Relaxed structures from a DFT study of interstitial H near the interface of amorphous Al2O3 on amorphous InGa3Zn2O8

They can include metastable forms and reference structures, such as a clean host or a free molecule. Learned potentials proposed many of the starting structures, and made any amorphous part.

A periodic cell (Al52Ga30HIn10O158Zn20, charge -1), relaxed in r2SCAN:
271
Lattice="11 0 0 0 11 0 0 0 25.3497" pbc="T T T"
Ga 8.381 3.898 0.269
O 7.889 9.361 0.267
O 0.311 9.91 0.312
In 2.53 3.895 0.443
Zn 7.594 0.318 0.73
Zn 3.635 0.677 0.701
O 5.661 7.183 0.819
Ga 5.561 5.216 0.973
Ga 3.436 7.327 1.021
Ga 9.611 9.081 0.962
O 5.811 3.172 1.224
O 3.704 5.461 1.171
O 8.967 5.45 1.207
O 1.528 7.726 1.224
In 10.998 6.185 1.286
O 3.018 2.292 1.686
O 8.982 2.808 1.651
Zn 10.925 2.864 1.724
O 3.322 10.1 1.734
O 0.391 0.989 1.785
Zn 1.473 9.71 1.922
O 6.288 0.318 2.183
O 9.008 10.547 2.158
O 0.804 4.449 2.339
O 9.881 7.785 2.361
Ga 6.05 2.061 2.627
O 6.03 5.466 2.812
Zn 8.336 6.372 2.845
O 3.936 7.815 2.78
Ga 10.32 0.363 3.173
O 7.284 7.968 3.153
Zn 8.684 3.648 3.325
Ga 5.635 7.256 3.275
Ga 2.837 1.998 3.461
Ga 3.872 9.843 3.457
In 7.305 9.986 3.483
O 0.407 9.821 3.614
O 4.665 2.504 3.873
Zn 4.802 4.538 3.918
O 0.989 6.703 3.865
O 7.285 2.391 3.962
Ga 10.753 8.059 3.976
O 2.882 0.329 4.125
Ga 1.288 4.798 4.085
O 10.028 1.83 4.288
Zn 2.836 7.113 4.346
O 8.714 5.193 4.374
O 5.436 9.773 4.413
O 1.762 2.922 4.58
O 3.129 5.175 4.679
O 8.677 10.637 4.947
O 2.964 8.905 5.036
O 5.125 7.202 5.112
Zn 1.635 10.35 5.144
Ga 8.336 1.474 5.224
Ga 5.507 2.409 5.574
O 5.913 4.216 5.629
O 10.055 7.958 5.634
O 0.544 4.683 5.822
Zn 10.714 2.903 5.865
Ga 4.636 8.828 5.973
O 6.679 1.119 6.156
In 7.809 4.93 6.315
Zn 4.811 5.84 6.369
O 8.798 2.802 6.5
In 2.458 3.825 6.523
Zn 10.765 6.3 6.62
O 4.047 2.384 6.725
In 9.119 9.506 6.705
O 0.59 10.265 6.695
O 4.526 10.419 6.998
O 7.072 9.119 7.186
O 0.966 2.456 7.443
O 1.416 7.012 7.41
Ga 6.303 10.764 7.402
O 9.248 5.668 7.535
O 6.316 6.033 7.586
O 3.677 5.044 7.727
Ga 0.91 8.698 7.737
Zn 1.462 0.576 7.783
O 4.22 8.017 7.768
O 8.857 0.172 8.093
Ga 4.425 1.867 8.442
In 8.024 2.137 8.445
O 10.164 8.708 8.385
O 6.096 1.108 8.713
Zn 2.921 6.668 8.684
Ga 3.848 9.743 8.678
O 7.115 3.955 8.803
In 6.188 7.782 8.772
O 3.119 0.691 8.885
Ga 5.435 4.782 8.867
O 2.029 9.444 8.95
Ga 0.364 2.738 9.208
Zn 8.784 5.104 9.316
O 9.63 3.193 9.498
O 4.503 3.247 9.649
O 5.485 9.652 9.624
O 0.243 0.853 9.651
O 1.611 3.926 9.847
Ga 9.566 10.949 9.829
O 4.929 6.241 9.915
O 7.87 7.204 9.856
Ga 9.597 7.814 9.862
Zn 1.89 0.039 10.376
O 10.23 6.19 10.365
O 8.15 1.001 10.522
Zn 6.242 0.209 10.587
O 2.333 6.86 10.668
Ga 3.094 3.286 10.822
O 9.783 9.421 10.897
In 0.847 5.336 11.304
O 3.004 9.828 11.333
O 2.389 1.725 11.517
In 9.095 2.654 11.581
Zn 7.673 6.395 11.648
Ga 4.286 6.402 11.673
O 7.929 4.479 11.797
Ga 2.211 8.315 11.875
O 5.215 1.024 12.027
O 3.485 4.661 11.995
O 10.939 3.49 12.109
O 5.94 7.061 12.285
Zn 3.573 0.2 12.584
O 10.215 1.003 12.579
Ga 9.82 9.051 12.738
Ga 0.969 1.591 12.795
O 0.589 8.216 12.838
O 8.423 7.832 12.893
O 3.41 7.468 13.033
Ga 6.072 1.955 13.319
O 7.915 2.233 13.41
O 0.962 5.465 13.383
O 1.848 0.048 13.516
Ga 6.67 8.263 13.525
O 5.858 3.749 13.551
Al 7.684 4.299 13.563
O 6.572 10.078 13.73
Zn 3.992 4.215 13.771
Al 10.995 3.976 13.934
O 9.421 4.897 14.046
O 1.422 2.783 14.077
Al 0.797 6.995 14.166
Ga 9.259 1.027 14.294
O 9.699 10.074 14.258
O 7.265 5.681 14.65
O 10.014 2.624 14.924
Al 3.723 7.556 14.855
O 5.524 1.416 15.065
O 4.148 5.743 15.061
O 10.372 7.309 15.098
O 5.706 7.675 15.078
O 3.349 9.366 15.104
Al 8.93 6.215 15.231
Al 1.953 10.503 15.172
O 2.062 6.905 15.349
Al 6.481 10.889 15.264
O 3.345 3.484 15.578
Al 5.824 5.837 15.672
Al 9.927 8.963 15.671
O 8.095 0.44 15.826
Al 1.716 2.621 15.862
Al 2.502 5.225 15.899
O 8.316 8.198 15.924
O 0.819 4.269 15.96
O 2.288 0.974 16.082
O 0.589 9.702 16.07
Al 4.868 2.725 16.177
O 5.908 4.131 16.464
O 5.789 9.839 16.477
Al 9.918 3.431 16.56
O 9.048 5.1 16.686
Al 6.707 8.24 16.664
Al 4.115 9.406 16.729
H 10.802 1.806 16.811
O 4.094 7.693 17.02
O 8.208 2.827 17.099
O 6.707 6.404 17.176
Al 7.451 4.436 17.312
Al 8.09 1.149 17.487
O 2.658 5.357 17.642
O 4.446 1.924 17.652
O 2.948 10.212 17.663
Al 1.141 9.642 17.816
O 1.772 2.658 17.852
Al 2.779 1.042 17.965
Al 2.964 7.025 18.184
O 6.646 0.586 18.328
O 10.438 3.55 18.349
O 1.51 7.988 18.279
Al 1.313 4.374 18.415
O 6.992 8.587 18.404
O 10.356 9.143 18.356
Al 0.033 1.82 18.51
O 1.033 0.254 18.636
O 9.425 0.793 18.59
O 0.237 5.773 18.668
Al 7.364 6.866 18.867
O 7.656 4.811 19.05
Al 10.86 7.482 19.023
Al 9.591 5.09 19.065
O 9.102 6.872 19.103
Al 5.274 1.565 19.212
Al 6.513 10.071 19.37
Al 9.547 10.254 19.466
O 3.556 0.947 19.69
O 4.883 9.364 19.722
O 3.589 6.826 19.813
O 6.084 2.956 20.127
O 2.006 4.292 20.137
O 6.106 6.481 20.081
O 0.592 1.935 20.272
O 8.038 10.002 20.302
Al 1.076 0.191 20.526
Al 6.287 4.744 20.509
O 5.876 0.506 20.645
O 2.209 9.778 20.648
Al 5.034 7.835 20.687
Al 3.894 10.486 20.703
O 9.889 4.734 20.775
O 0.293 7.514 20.757
Al 3.063 5.535 20.87
O 10.521 10.402 20.888
Al 1.429 3.049 21.28
O 4.505 4.65 21.424
Al 6.679 1.876 21.482
Al 0.172 5.846 21.613
Al 1.837 8.178 21.585
O 6.337 8.521 21.766
O 3.701 8.208 21.926
O 8.355 2.35 22.018
O 1.929 6.278 21.995
Al 7.699 9.529 21.968
O 7.295 4.903 22.053
Al 8.967 4.212 22.207
O 1.13 0.444 22.331
O 2.825 2.464 22.272
O 0.555 3.995 22.45
O 4.046 10.937 22.511
Al 4.252 3.427 22.684
Al 10.74 10.205 22.664
O 9.21 9.055 22.787
O 7.222 0.063 22.927
O 5.744 2.49 22.864
O 9.921 6.039 22.865
Al 2.618 0.846 23.076
O 0.935 8.86 23.092
Al 8.531 1.334 23.492
Al 6.671 5.778 23.476
O 5.093 6.39 23.538
Al 4.321 7.923 23.521
Al 9.347 7.478 23.611
Al 5.494 10.793 23.567
O 10.049 0.489 23.932
O 9.343 3.777 23.989
Al 0.107 3.998 24.112
O 7.678 7.105 24.102
O 5.462 9.15 24.238
O 4.132 3.505 24.449
O 2.19 0.581 24.732
O 2.98 8.019 24.671
Al 5.787 2.605 24.785
Al 1.155 8.398 24.823
O 5.192 0.882 24.916
O 7.608 1.917 24.898
O 6.72 4.574 24.852
O 0.996 5.191 25.038
O 10.366 7.713 25.045
O 0.581 2.62 25.124
Al 6.671 8.188 25.126
Al 0.479 0.77 25.263

A periodic cell (Al52Ga30HIn10O158Zn20, charge -1), relaxed in r2SCAN:
271
Lattice="11 0 0 0 11 0 0 0 25.3497" pbc="T T T"
Ga 8.375 3.897 0.246
O 7.879 9.375 0.244
O 0.29 9.906 0.288
In 2.53 3.902 0.429
Zn 7.556 0.324 0.703
Zn 3.623 0.672 0.655
O 5.676 7.201 0.828
Ga 9.596 9.089 0.936
Ga 5.559 5.24 0.969
Ga 3.402 7.337 1.02
O 5.789 3.183 1.214
O 3.698 5.476 1.154
O 8.949 5.454 1.197
In 10.976 6.184 1.241
O 1.5 7.727 1.208
O 8.993 2.812 1.63
O 2.998 2.283 1.664
Zn 10.937 2.864 1.694
O 3.295 10.116 1.728
O 0.375 0.982 1.765
Zn 1.446 9.72 1.905
O 8.99 10.551 2.15
O 6.277 0.333 2.181
O 0.794 4.462 2.319
O 9.871 7.792 2.333
Ga 6.042 2.078 2.618
O 6.011 5.48 2.816
Zn 8.315 6.39 2.809
O 3.915 7.824 2.779
Ga 10.298 0.376 3.16
O 7.276 7.976 3.182
Zn 8.694 3.654 3.295
Ga 5.62 7.273 3.277
Ga 2.822 1.997 3.442
Ga 3.847 9.854 3.451
In 7.291 10.001 3.479
O 0.384 9.827 3.605
O 7.282 2.419 3.948
O 4.648 2.514 3.863
Zn 4.781 4.549 3.915
O 0.968 6.71 3.88
Ga 10.727 8.063 3.962
O 2.859 0.336 4.13
Ga 1.269 4.803 4.073
O 10.01 1.841 4.294
O 8.722 5.208 4.337
Zn 2.817 7.121 4.348
O 5.413 9.77 4.402
O 1.751 2.931 4.562
O 3.109 5.183 4.673
O 8.663 10.654 4.947
O 2.944 8.912 5.043
O 5.113 7.207 5.124
Zn 1.602 10.349 5.14
Ga 8.311 1.492 5.225
Ga 5.483 2.413 5.565
O 5.903 4.221 5.63
O 10.045 7.972 5.635
O 0.526 4.679 5.819
Zn 10.695 2.899 5.872
Ga 4.617 8.841 5.972
O 6.648 1.109 6.114
In 7.811 4.951 6.245
Zn 4.809 5.845 6.386
O 8.758 2.821 6.522
In 2.445 3.83 6.511
Zn 10.758 6.307 6.606
O 4.034 2.392 6.727
In 9.13 9.541 6.707
O 0.551 10.266 6.695
O 4.527 10.429 7.008
O 7.085 9.135 7.207
O 0.954 2.439 7.44
O 1.385 7.014 7.449
Ga 6.309 10.783 7.399
O 9.225 5.665 7.503
O 6.322 5.994 7.615
O 3.658 5.05 7.722
Zn 1.468 0.552 7.797
O 4.223 8.025 7.777
Ga 0.876 8.701 7.755
O 8.852 0.21 8.106
Ga 4.424 1.89 8.447
O 10.133 8.742 8.427
In 8.033 2.189 8.509
O 6.108 1.147 8.695
Zn 2.914 6.666 8.699
Ga 3.852 9.755 8.688
In 6.192 7.788 8.77
O 3.127 0.718 8.91
Ga 5.437 4.796 8.91
O 2.019 9.5 8.909
O 7.122 3.982 9.052
Ga 0.366 2.732 9.204
Zn 8.785 5.136 9.293
O 9.654 3.217 9.565
O 5.497 9.673 9.625
O 0.242 0.859 9.687
O 4.479 3.27 9.656
Ga 9.565 10.943 9.835
O 1.601 3.93 9.85
O 4.857 6.272 9.905
O 7.836 7.201 9.914
Ga 9.555 7.847 9.91
Zn 1.9 0.064 10.396
O 10.197 6.204 10.35
O 8.173 1.022 10.547
Zn 6.264 0.234 10.571
O 2.262 6.87 10.698
Ga 3.072 3.288 10.836
O 9.785 9.438 10.949
In 0.799 5.335 11.29
O 3.001 9.814 11.306
O 2.387 1.741 11.572
In 9.177 2.619 11.674
Zn 7.732 6.319 11.718
Ga 4.269 6.403 11.676
Ga 2.178 8.329 11.911
O 5.228 1.114 11.959
O 3.464 4.661 12.023
O 8.253 4.517 12.104
O 0.051 3.456 12.2
O 5.959 6.913 12.321
Zn 3.648 0.18 12.551
O 10.182 0.93 12.688
Ga 0.949 1.513 12.825
Ga 9.817 9.069 12.813
O 8.397 7.875 12.887
O 0.58 8.267 12.933
O 3.457 7.52 12.998
Ga 6.113 1.961 13.292
O 0.724 5.584 13.366
Ga 6.624 8.248 13.447
O 1.932 0.024 13.495
O 7.954 2.146 13.47
O 5.994 3.77 13.589
O 6.304 10.031 13.616
Zn 4.13 4.221 13.745
Al 7.826 4.167 13.787
Al 0.178 4.032 14.046
O 1.064 2.516 14.303
Al 0.731 7.057 14.276
Ga 9.166 0.82 14.407
O 9.693 9.962 14.403
O 9.492 4.128 14.647
O 7.479 5.682 14.741
Al 3.74 7.566 14.818
O 5.422 1.413 14.965
O 4.194 5.771 14.981
O 5.768 7.663 15.061
O 3.389 9.355 15.109
Al 2.057 10.562 15.167
Al 6.241 10.819 15.178
O 2.105 6.898 15.301
O 10.358 7.287 15.314
O 3.341 3.467 15.444
Al 5.872 5.86 15.594
O 7.824 0.197 15.743
Al 8.8 6.479 15.704
O 0.967 4.339 15.83
O 9.589 1.812 15.851
Al 2.583 5.207 15.856
Al 1.682 2.541 15.99
Al 9.989 9.006 15.951
O 0.717 9.742 16.044
O 2.587 0.982 16.077
Al 4.84 2.726 16.112
O 8.313 8.196 16.096
Al 9.54 3.485 16.426
O 5.799 4.21 16.406
O 5.713 9.816 16.498
H 0.408 1.649 16.692
Al 6.64 8.269 16.717
Al 4.078 9.367 16.757
O 8.94 5.192 16.958
O 4.11 7.662 17.013
Al 8.176 1.185 17.217
O 7.9 2.929 17.18
O 6.671 6.418 17.186
Al 7.222 4.514 17.441
O 4.561 1.971 17.632
O 2.699 5.367 17.608
O 3.002 10.208 17.733
Al 1.233 9.675 17.778
O 1.95 2.722 17.895
Al 2.921 1.078 17.96
O 10.431 3.482 18.092
O 10.298 9.143 18.093
Al 2.963 7.021 18.173
O 1.504 8.001 18.229
O 6.753 0.606 18.288
Al 1.34 4.388 18.349
O 9.494 0.795 18.398
Al 0.105 1.801 18.353
O 6.954 8.59 18.437
O 0.22 5.764 18.542
O 1.075 0.241 18.617
Al 9.565 5.092 18.899
Al 7.351 6.901 18.939
Al 10.859 7.474 18.93
O 7.558 4.912 19.132
O 9.106 6.912 19.064
Al 5.414 1.599 19.159
Al 6.547 10.134 19.337
Al 9.556 10.291 19.324
O 3.651 1.002 19.662
O 4.906 9.418 19.728
O 3.55 6.871 19.815
O 6.093 3.01 20.134
O 1.94 4.367 20.125
O 6.071 6.548 20.144
O 0.585 1.959 20.175
O 8.089 10.014 20.244
Al 1.073 0.216 20.464
Al 6.26 4.794 20.55
O 5.962 0.547 20.625
O 9.888 4.742 20.637
O 2.238 9.821 20.634
O 0.324 7.532 20.652
Al 5.029 7.909 20.706
Al 3.914 10.549 20.669
O 10.546 10.36 20.766
Al 3.038 5.571 20.871
Al 1.377 3.071 21.221
O 4.475 4.678 21.427
Al 6.704 1.937 21.468
Al 0.155 5.868 21.497
Al 1.844 8.202 21.543
O 6.328 8.608 21.784
O 3.692 8.215 21.935
Al 7.716 9.588 21.917
O 8.378 2.384 22.011
O 1.887 6.3 21.989
O 7.304 4.923 22.058
O 2.776 2.495 22.238
Al 9.016 4.271 22.151
O 1.092 0.476 22.268
O 0.451 3.974 22.396
O 4.05 10.986 22.479
Al 10.731 10.213 22.58
Al 4.227 3.424 22.658
O 9.879 6.072 22.729
O 9.218 9.076 22.732
O 5.738 2.515 22.849
O 7.241 0.085 22.925
Al 2.586 0.859 23.025
O 0.928 8.88 23.046
Al 8.534 1.354 23.474
Al 6.679 5.785 23.478
Al 9.341 7.492 23.547
Al 4.31 7.939 23.529
Al 5.5 10.803 23.534
O 5.107 6.42 23.553
O 10.049 0.494 23.894
O 9.337 3.847 23.979
Al 0.102 3.979 24.083
O 7.686 7.119 24.085
O 5.439 9.173 24.245
O 4.109 3.498 24.425
O 2.172 0.566 24.684
O 2.96 8.028 24.666
Al 5.777 2.623 24.767
Al 1.135 8.406 24.784
O 5.205 0.888 24.9
O 7.612 1.944 24.884
O 6.704 4.585 24.852
O 0.991 5.178 25.004
O 10.359 7.705 24.991
O 0.573 2.607 25.096
Al 6.662 8.198 25.1
Al 0.462 0.761 25.227

A periodic cell (Al52Ga30HIn10O158Zn20, net moment 1 μB), relaxed in r2SCAN:
271
Lattice="11 0 0 0 11 0 0 0 25.3497" pbc="T T T"
Ga 8.355 3.912 0.227
O 7.869 9.384 0.199
O 0.271 9.9 0.269
In 2.494 3.904 0.457
Zn 7.583 0.341 0.727
Zn 3.591 0.666 0.686
O 5.581 7.191 0.673
Ga 9.578 9.085 0.923
Ga 5.527 5.235 0.962
Ga 3.434 7.35 0.996
O 3.672 5.474 1.147
O 8.947 5.472 1.13
O 5.78 3.194 1.207
O 1.509 7.728 1.18
In 10.986 6.186 1.256
O 8.971 2.822 1.597
O 2.983 2.276 1.669
Zn 10.912 2.849 1.708
O 3.289 10.071 1.702
O 0.348 0.969 1.767
Zn 1.429 9.707 1.899
O 8.977 10.553 2.122
O 6.265 0.343 2.171
O 0.81 4.439 2.293
O 9.858 7.792 2.314
Ga 6.032 2.087 2.617
O 6.003 5.515 2.787
Zn 8.29 6.393 2.753
O 3.932 7.807 2.775
O 7.246 8.002 3.053
Ga 10.271 0.363 3.179
Zn 8.704 3.653 3.285
Ga 5.621 7.286 3.347
Ga 3.85 9.834 3.429
Ga 2.821 1.996 3.453
In 7.284 10.011 3.475
O 0.372 9.817 3.594
O 0.941 6.696 3.817
O 7.281 2.442 3.928
O 4.641 2.528 3.858
Zn 4.783 4.566 3.905
Ga 10.704 8.052 3.953
O 2.865 0.318 4.103
Ga 1.267 4.791 4.058
O 9.999 1.883 4.258
O 8.721 5.239 4.287
Zn 2.781 7.117 4.311
O 5.413 9.74 4.387
O 1.749 2.931 4.568
O 3.103 5.201 4.657
O 8.698 10.681 4.904
O 2.949 8.888 5.029
Zn 1.604 10.324 5.113
Ga 8.308 1.52 5.208
O 5.171 7.203 5.165
Ga 5.474 2.43 5.564
O 5.904 4.237 5.61
O 10.061 7.992 5.641
O 0.522 4.698 5.803
Zn 10.698 2.909 5.86
Ga 4.614 8.834 5.971
O 6.642 1.108 6.072
In 7.829 4.978 6.201
Zn 4.826 5.832 6.409
O 8.748 2.855 6.506
In 2.445 3.865 6.515
Zn 10.769 6.322 6.605
O 4.026 2.4 6.73
In 9.15 9.576 6.697
O 0.603 10.291 6.708
O 4.534 10.428 7.001
O 7.11 9.153 7.199
O 0.956 2.457 7.432
Ga 6.32 10.799 7.37
O 9.221 5.703 7.492
O 1.377 7.03 7.47
O 6.352 5.971 7.633
Zn 1.589 0.615 7.68
O 3.668 5.059 7.746
O 4.251 8.019 7.768
Ga 0.892 8.728 7.769
O 8.869 0.248 8.091
Ga 4.44 1.903 8.447
In 8.047 2.219 8.504
O 10.148 8.81 8.46
O 6.126 1.152 8.684
Zn 2.929 6.688 8.681
In 6.228 7.797 8.749
Ga 3.885 9.744 8.682
O 3.136 0.721 8.903
Ga 5.475 4.804 8.94
O 2.066 9.45 8.943
Ga 0.381 2.714 9.198
O 7.149 3.989 9.161
Zn 8.802 5.139 9.266
O 9.679 3.232 9.578
O 5.508 9.663 9.642
O 4.513 3.269 9.674
O 0.237 0.879 9.775
Ga 9.578 10.929 9.809
O 1.615 3.925 9.856
O 4.895 6.297 9.918
Ga 9.559 7.857 9.905
O 7.839 7.223 9.95
Zn 1.877 0.002 10.327
O 10.179 6.209 10.376
Zn 6.299 0.226 10.548
O 8.194 1.013 10.572
O 2.284 6.884 10.714
Ga 3.096 3.312 10.828
O 9.782 9.436 10.977
In 0.82 5.358 11.241
O 2.996 9.836 11.326
O 2.452 1.761 11.598
In 9.193 2.602 11.656
Zn 7.774 6.277 11.711
Ga 4.311 6.438 11.667
Ga 2.192 8.34 11.912
O 5.297 1.044 12.026
O 3.495 4.69 12.028
O 0.093 3.438 12.203
O 8.285 4.468 12.175
O 6.007 6.873 12.39
Zn 3.629 0.226 12.507
O 10.202 0.955 12.768
Ga 0.975 1.516 12.755
Ga 9.827 9.046 12.81
O 3.505 7.551 12.997
O 8.468 7.789 12.958
O 0.611 8.307 12.982
O 0.706 5.618 13.341
Ga 6.163 1.873 13.361
O 1.928 0.041 13.505
Ga 6.709 8.217 13.486
O 8.002 2.09 13.609
O 6.045 3.683 13.689
Zn 4.24 4.26 13.691
O 6.554 10.02 13.743
Al 7.856 4.108 13.838
Al 0.197 4.056 13.968
O 1.056 2.499 14.306
Al 0.736 7.072 14.281
Ga 9.191 0.771 14.427
O 9.656 9.935 14.423
O 9.547 4.02 14.677
O 7.512 5.62 14.803
Al 3.791 7.59 14.793
O 4.229 5.766 15
O 5.504 1.356 15.08
O 5.801 7.645 15.1
O 3.429 9.366 15.135
Al 2.042 10.508 15.148
H 10.964 1.928 15.216
O 2.14 6.928 15.283
Al 6.392 10.805 15.28
O 3.446 3.45 15.419
O 10.37 7.258 15.354
Al 5.901 5.84 15.633
Al 8.8 6.481 15.743
O 10.205 1.757 15.842
O 1.05 4.354 15.767
Al 2.628 5.271 15.832
O 7.97 0.314 15.901
Al 1.899 2.66 15.863
Al 9.982 8.979 15.95
O 0.695 9.701 16.04
O 2.387 0.978 16.079
O 8.316 8.192 16.143
Al 4.905 2.693 16.153
Al 9.621 3.485 16.429
O 5.829 4.175 16.479
O 5.76 9.803 16.547
Al 6.639 8.235 16.773
Al 4.103 9.367 16.796
O 8.006 2.839 17.016
O 8.974 5.154 16.962
O 4.133 7.657 17.049
O 6.713 6.389 17.213
Al 7.294 4.453 17.427
Al 7.98 1.143 17.477
O 2.7 5.331 17.595
O 4.41 1.972 17.656
O 1.665 2.629 17.743
O 2.935 10.2 17.685
Al 1.188 9.636 17.779
Al 2.78 1.022 17.942
O 10.368 3.434 18.117
O 10.285 9.127 18.122
Al 2.957 7.002 18.17
O 1.48 7.959 18.219
Al 1.327 4.379 18.334
O 6.585 0.581 18.37
O 9.435 0.813 18.448
Al 10.993 1.813 18.548
O 0.194 5.719 18.529
O 6.945 8.556 18.504
O 0.984 0.259 18.565
Al 9.54 5.064 18.945
Al 10.844 7.433 18.946
Al 7.333 6.856 18.973
O 7.582 4.797 19.128
O 9.087 6.869 19.082
Al 5.224 1.559 19.226
Al 9.542 10.261 19.348
Al 6.449 10.043 19.468
O 4.768 9.361 19.625
O 3.476 0.961 19.674
O 3.533 6.813 19.801
O 6.053 2.908 20.14
O 1.964 4.279 20.07
O 6.031 6.452 20.113
O 0.56 1.935 20.237
O 8.064 10.145 20.247
Al 1.079 0.178 20.479
Al 6.215 4.703 20.554
Al 4.976 7.849 20.636
O 2.179 9.762 20.578
O 5.766 0.461 20.651
O 9.891 4.691 20.656
O 0.291 7.481 20.661
Al 3.863 10.483 20.689
O 10.539 10.346 20.766
Al 3.028 5.512 20.853
Al 1.39 3.056 21.254
O 4.446 4.592 21.386
Al 6.655 1.809 21.504
Al 1.813 8.171 21.538
O 6.347 8.668 21.513
Al 0.137 5.829 21.553
O 3.676 8.243 21.884
Al 7.709 9.614 21.906
O 8.337 2.359 21.962
O 7.27 4.887 22.036
O 1.891 6.267 21.959
Al 8.956 4.225 22.138
O 1.092 0.439 22.266
O 2.764 2.466 22.254
O 0.496 4.004 22.403
O 3.985 10.947 22.492
Al 10.713 10.204 22.597
Al 4.207 3.402 22.681
O 9.836 6.042 22.744
O 9.19 9.07 22.714
O 7.186 0.138 22.846
O 5.7 2.472 22.852
O 0.903 8.852 23.028
Al 2.56 0.843 23.059
O 5.078 6.408 23.348
Al 6.646 5.777 23.448
Al 8.539 1.408 23.474
Al 9.317 7.482 23.548
Al 4.282 7.92 23.485
Al 5.453 10.827 23.529
O 10.026 0.494 23.871
O 9.316 3.753 23.93
O 7.642 7.132 24.025
Al 0.082 3.964 24.085
O 5.471 9.152 24.109
O 4.089 3.501 24.435
O 2.953 8.025 24.627
O 2.144 0.554 24.705
Al 5.746 2.607 24.782
O 6.682 4.594 24.825
Al 1.124 8.396 24.78
O 5.155 0.878 24.901
O 7.572 1.932 24.871
O 0.959 5.176 24.992
O 10.342 7.704 24.976
O 0.55 2.594 25.09
Al 6.65 8.215 25.066
Al 0.44 0.754 25.25
